Relaxed structures from a DFT study of the etch step *OH + *OH → *O + H2O(g) (H2O forming from OH and a neighbouring OH; once the site has reacted with 2 HBr) on bare α-Al2O3(0001)

They can include metastable forms, forms that only their symmetry keeps from distorting, and reference structures, such as a clean host or a free molecule. Many lattices were held, and may come from another functional. Learned potentials proposed many of the starting structures, and made any amorphous part.

A slab (56 Al, 2 Br and 83 O atoms), relaxed in r2SCAN+rVV10 with the first 35 atoms held:
141
Lattice="12.5758 0 0 -6.2879 10.891 0 0 0 22.5" pbc="T T F"
Al 0.001 0 6
Al 8.085 1.556 6
Al 3.594 3.112 6
Al -0.897 4.668 6
Al 7.187 6.224 6
Al 2.696 7.78 6
Al -1.796 9.335 6
O 11.002 0.59 6.137
O 1.299 1.069 6.137
O 3.871 1.453 6.137
O 6.511 2.146 6.137
O 9.383 2.625 6.137
O -0.621 3.009 6.137
O 2.019 3.702 6.137
O 4.892 4.181 6.137
O 7.464 4.565 6.137
O -2.472 5.258 6.137
O 0.401 5.737 6.137
O 2.972 6.121 6.137
O 5.612 6.814 6.137
O -4.091 7.293 6.137
O -1.519 7.677 6.137
O 1.121 8.369 6.137
O 3.994 8.848 6.137
O 6.565 9.233 6.137
O -3.37 9.925 6.137
O -0.498 10.404 6.137
O 2.074 10.789 6.137
Al 5.391 1.038 7.002
Al 0.899 2.594 7.002
Al 8.984 4.149 7.002
Al 4.492 5.705 7.002
Al 0.001 7.261 7.002
Al -4.491 8.817 7.002
Al 3.594 10.373 7.002
Al 2.696 0.515 7.282
Al 10.781 2.073 7.283
Al 6.293 3.629 7.281
Al 1.795 5.186 7.277
Al -2.692 6.743 7.278
Al 5.389 8.299 7.282
Al 0.9 9.856 7.279
O 4.285 0.062 8.276
O 6.794 0.565 8.286
O 9.594 0.932 8.283
O -0.212 1.616 8.276
O 2.299 2.117 8.278
O 5.113 2.495 8.281
O 7.87 3.173 8.283
O 10.373 3.67 8.27
O 0.619 4.044 8.282
O 3.388 4.733 8.274
O 5.886 5.216 8.289
O 8.694 5.603 8.28
O -1.12 6.29 8.264
O 1.4 6.786 8.273
O 4.206 7.153 8.284
O 6.981 7.842 8.27
O -3.088 8.339 8.283
O -0.287 8.715 8.279
O 2.477 9.401 8.276
O 4.998 9.892 8.281
O -4.774 10.26 8.277
Al 3.6 3.115 9.117
Al 7.183 6.226 9.14
Al 0.007 -0.001 9.176
Al 8.088 1.562 9.191
Al -0.917 4.662 9.161
Al 2.688 7.783 9.167
Al -1.797 9.342 9.184
Al 5.418 1.023 9.59
Al 0.891 2.576 9.615
Al 8.985 4.139 9.593
Al 4.508 5.703 9.626
Al -0.016 7.287 9.563
Al -4.47 8.818 9.58
Al 3.591 10.382 9.58
O 1.129 0.936 10.443
O 3.882 1.628 10.43
O -0.626 3.228 10.438
O 0.176 5.653 10.405
O 5.833 6.723 10.439
O 3.8 8.737 10.44
O 8.37 0.099 10.481
O 11.189 0.463 10.469
O 6.674 2.042 10.506
O 9.201 2.524 10.489
O 2.257 3.625 10.452
O 7.463 4.763 10.462
O -2.297 5.137 10.471
O 2.977 6.296 10.466
O 8.31 7.21 10.504
O -1.511 7.884 10.471
O 1.303 8.226 10.482
O 6.598 9.408 10.488
O -3.184 9.809 10.481
O -0.667 10.291 10.479
O 4.674 4.094 10.552
Al 1.684 5.21 11.257
Al 5.359 8.313 11.358
Al 2.676 0.505 11.492
Al 10.823 2.064 11.495
Al -2.646 6.723 11.48
Al 0.92 9.831 11.485
Al 3.616 2.968 11.628
Al 6.262 3.681 11.562
Al 7.248 6.171 11.669
Al 0.021 0.034 11.77
Al 8.089 1.557 11.766
Al -0.854 4.612 11.764
Al 2.754 7.71 11.776
Al -1.775 9.326 11.768
O 0.755 4.206 12.487
O 6.964 0.442 12.636
O 9.619 1.119 12.618
O -0.333 1.57 12.571
O 2.453 2.052 12.561
O 7.687 3.086 12.646
O -1.991 3.548 12.637
O 6.087 5.187 12.637
O 8.743 5.788 12.601
O -1.233 6.166 12.601
O 1.642 6.562 12.586
O 4.288 7.344 12.561
O -2.908 8.21 12.625
O -0.246 8.871 12.622
O 2.329 9.261 12.614
O 5.193 9.762 12.586
O -4.758 10.438 12.624
O -2.177 10.869 12.613
O 5.062 2.723 12.65
Al 5.397 1.056 12.83
Al 9.01 4.131 12.818
Al 0.079 7.216 12.799
O 6.777 7.647 12.752
Al -4.49 8.778 12.786
Al 3.617 10.351 12.798
Al 0.919 2.608 13.231
Al 5.453 6.537 13.527
Br 0.917 2.736 15.505
Br 5.336 6.521 15.763

A slab (56 Al, 2 Br and 83 O atoms), relaxed in r2SCAN+rVV10 with the first 35 atoms held:
141
Lattice="12.5758 0 0 -6.2879 10.891 0 0 0 22.5" pbc="T T F"
Al 0.001 0 6
Al 8.085 1.556 6
Al 3.594 3.112 6
Al -0.897 4.668 6
Al 7.187 6.224 6
Al 2.696 7.78 6
Al -1.796 9.335 6
O 11.002 0.59 6.137
O 1.299 1.069 6.137
O 3.871 1.453 6.137
O 6.511 2.146 6.137
O 9.383 2.625 6.137
O -0.621 3.009 6.137
O 2.019 3.702 6.137
O 4.892 4.181 6.137
O 7.464 4.565 6.137
O -2.472 5.258 6.137
O 0.401 5.737 6.137
O 2.972 6.121 6.137
O 5.612 6.814 6.137
O -4.091 7.293 6.137
O -1.519 7.677 6.137
O 1.121 8.369 6.137
O 3.994 8.848 6.137
O 6.565 9.233 6.137
O -3.37 9.925 6.137
O -0.498 10.404 6.137
O 2.074 10.788 6.137
Al 5.39 1.038 7.002
Al 0.899 2.594 7.002
Al 8.984 4.149 7.002
Al 4.492 5.705 7.002
Al 0.001 7.261 7.002
Al -4.49 8.817 7.002
Al 3.594 10.373 7.002
Al 2.696 0.515 7.283
Al 10.781 2.073 7.284
Al 6.293 3.629 7.281
Al 1.795 5.186 7.277
Al -2.693 6.743 7.278
Al 5.389 8.299 7.282
Al 0.9 9.856 7.28
O 4.285 0.062 8.277
O 6.794 0.565 8.286
O 9.593 0.932 8.283
O -0.212 1.617 8.277
O 2.299 2.118 8.278
O 5.113 2.495 8.281
O 7.87 3.174 8.284
O 10.373 3.67 8.271
O 0.619 4.044 8.283
O 3.388 4.733 8.274
O 5.886 5.216 8.289
O 8.694 5.603 8.28
O -1.12 6.29 8.265
O 1.4 6.786 8.273
O 4.206 7.153 8.284
O 6.981 7.843 8.27
O -3.088 8.339 8.283
O -0.287 8.715 8.279
O 2.477 9.401 8.276
O 4.998 9.892 8.281
O -4.774 10.26 8.277
Al 3.6 3.115 9.118
Al 7.183 6.226 9.141
Al 0.007 -0.001 9.175
Al 8.088 1.562 9.191
Al -0.918 4.662 9.162
Al 2.688 7.783 9.167
Al -1.797 9.342 9.185
Al 5.418 1.023 9.59
Al 0.891 2.577 9.615
Al 8.985 4.139 9.593
Al 4.508 5.704 9.627
Al -0.015 7.286 9.563
Al -4.47 8.818 9.58
Al 3.591 10.382 9.58
O 1.13 0.937 10.442
O 3.881 1.629 10.43
O -0.625 3.228 10.44
O 0.176 5.653 10.407
O 5.833 6.722 10.439
O 3.8 8.737 10.44
O 8.369 0.099 10.481
O 11.189 0.463 10.467
O 6.674 2.042 10.506
O 9.201 2.524 10.489
O 2.256 3.626 10.454
O 7.463 4.763 10.463
O -2.297 5.137 10.472
O 2.977 6.296 10.466
O 8.31 7.209 10.504
O -1.51 7.884 10.472
O 1.303 8.227 10.481
O 6.598 9.408 10.488
O -3.184 9.809 10.481
O -0.667 10.291 10.479
O 4.674 4.094 10.553
Al 1.685 5.21 11.259
Al 5.359 8.313 11.358
Al 2.676 0.505 11.492
Al 10.822 2.064 11.495
Al -2.646 6.722 11.48
Al 0.92 9.831 11.485
Al 3.616 2.968 11.628
Al 6.262 3.681 11.563
Al 7.247 6.171 11.669
Al 0.021 0.034 11.768
Al 8.089 1.557 11.766
Al -0.853 4.611 11.767
Al 2.755 7.711 11.775
Al -1.776 9.326 11.768
O 0.756 4.205 12.493
O 6.964 0.442 12.636
O 9.619 1.119 12.619
O -0.334 1.569 12.567
O 2.454 2.052 12.562
O 5.063 2.723 12.649
O 7.686 3.086 12.646
O -1.991 3.547 12.638
O 6.086 5.189 12.64
O 8.743 5.788 12.601
O -1.233 6.165 12.602
O 1.642 6.565 12.583
O 4.288 7.344 12.562
O -2.908 8.21 12.625
O -0.246 8.873 12.622
O 2.329 9.262 12.613
O 5.193 9.762 12.586
O -4.759 10.439 12.623
O -2.178 10.869 12.613
O 6.777 7.649 12.748
Al 5.397 1.056 12.83
Al 9.011 4.131 12.819
Al 0.078 7.217 12.797
Al -4.49 8.779 12.785
Al 3.616 10.352 12.798
Al 0.918 2.603 13.232
Al 5.455 6.541 13.529
Br 0.904 2.674 15.51
Br 5.355 6.554 15.766

A slab (56 Al, 2 Br and 83 O atoms), relaxed in r2SCAN+rVV10 with the first 35 atoms held:
141
Lattice="12.5758 0 0 -6.2879 10.891 0 0 0 22.5" pbc="T T F"
Al 0.001 0 6
Al 8.085 1.556 6
Al 3.594 3.112 6
Al -0.897 4.668 6
Al 7.187 6.224 6
Al 2.696 7.78 6
Al -1.796 9.335 6
O 11.002 0.59 6.137
O 1.299 1.069 6.137
O 3.871 1.453 6.137
O 6.511 2.146 6.137
O 9.383 2.625 6.137
O -0.621 3.009 6.137
O 2.019 3.702 6.137
O 4.892 4.181 6.137
O 7.464 4.565 6.137
O -2.472 5.258 6.137
O 0.401 5.737 6.137
O 2.972 6.121 6.137
O 5.612 6.814 6.137
O -4.091 7.293 6.137
O -1.519 7.677 6.137
O 1.121 8.369 6.137
O 3.994 8.848 6.137
O 6.565 9.233 6.137
O -3.37 9.925 6.137
O -0.498 10.404 6.137
O 2.074 10.789 6.137
Al 5.391 1.038 7.002
Al 0.899 2.594 7.002
Al 8.984 4.149 7.002
Al 4.492 5.705 7.002
Al 0.001 7.261 7.002
Al -4.491 8.817 7.002
Al 3.594 10.373 7.002
Al 2.693 0.519 7.276
Al 10.782 2.073 7.281
Al 6.291 3.639 7.283
Al 1.799 5.193 7.282
Al -2.697 6.742 7.277
Al 5.387 8.295 7.281
Al 0.903 9.851 7.282
O 4.277 0.069 8.293
O 6.79 0.563 8.285
O 9.596 0.936 8.281
O -0.208 1.621 8.282
O 2.304 2.121 8.284
O 5.102 2.477 8.283
O 7.87 3.171 8.286
O 10.378 3.677 8.272
O 0.626 4.043 8.287
O 3.368 4.736 8.272
O 5.893 5.231 8.267
O 8.696 5.599 8.28
O -1.117 6.288 8.28
O 1.393 6.791 8.274
O 4.2 7.159 8.278
O 6.977 7.844 8.27
O -3.088 8.332 8.264
O -0.284 8.716 8.277
O 2.479 9.4 8.282
O 4.996 9.893 8.273
O -4.773 10.269 8.274
Al 3.593 3.132 9.125
Al -0.895 4.666 9.141
Al 8.089 1.554 9.175
Al 7.177 6.22 9.182
Al 2.69 7.772 9.193
Al -1.789 9.315 9.157
Al 6.291 10.88 9.166
Al 5.403 1.042 9.578
Al 0.897 2.615 9.627
Al 8.975 4.167 9.579
Al 4.49 5.748 9.621
Al 0.014 7.262 9.593
Al -4.513 8.782 9.565
Al 3.595 10.356 9.579
O 11.196 0.477 10.438
O -0.652 3.245 10.437
O 4.741 4.082 10.393
O 5.819 6.734 10.439
O -3.181 9.771 10.41
O 8.377 0.123 10.47
O 1.143 0.987 10.461
O 3.838 1.684 10.515
O 6.678 2.044 10.497
O 9.211 2.553 10.487
O 2.209 3.56 10.547
O 7.478 4.778 10.47
O -2.311 5.145 10.5
O 0.226 5.638 10.461
O 2.951 6.329 10.461
O 8.307 7.194 10.468
O -1.504 7.896 10.473
O 1.292 8.267 10.484
O 3.815 8.757 10.473
O 6.6 9.464 10.482
O -0.685 10.325 10.488
Al 2.703 0.405 11.25
Al 10.797 2.039 11.359
Al 6.311 3.686 11.49
Al -2.722 6.774 11.479
Al 5.386 8.289 11.497
Al 0.926 9.849 11.483
Al 3.7 3.299 11.64
Al 1.794 5.157 11.586
Al -0.876 4.748 11.667
Al 0.023 0.072 11.772
Al 8.092 1.565 11.761
Al 7.146 6.24 11.778
Al 2.733 7.74 11.777
Al -1.78 9.345 11.753
O 4.035 0.047 12.542
O 6.968 0.458 12.623
O 9.63 1.152 12.591
O -0.405 1.596 12.555
O 5.059 2.705 12.61
O 7.712 3.099 12.625
O 0.55 4.235 12.641
O 3.223 4.65 12.628
O 6 5.135 12.566
O 8.701 5.816 12.62
O -1.307 6.234 12.597
O 1.562 6.678 12.643
O 4.248 7.311 12.582
O 6.811 7.793 12.619
O -2.938 8.281 12.609
O -0.281 8.947 12.642
O 2.321 9.305 12.613
O 5.2 9.82 12.617
O -4.706 10.584 12.582
Al 5.39 1.053 12.706
O -1.932 3.596 12.743
Al 9.009 4.17 12.814
Al 0 7.286 12.827
Al -4.504 8.897 12.799
Al 3.616 10.377 12.809
Al 4.498 5.717 13.287
Al -0.302 3.009 13.526
Br 4.542 5.733 15.566
Br -0.299 2.881 15.762
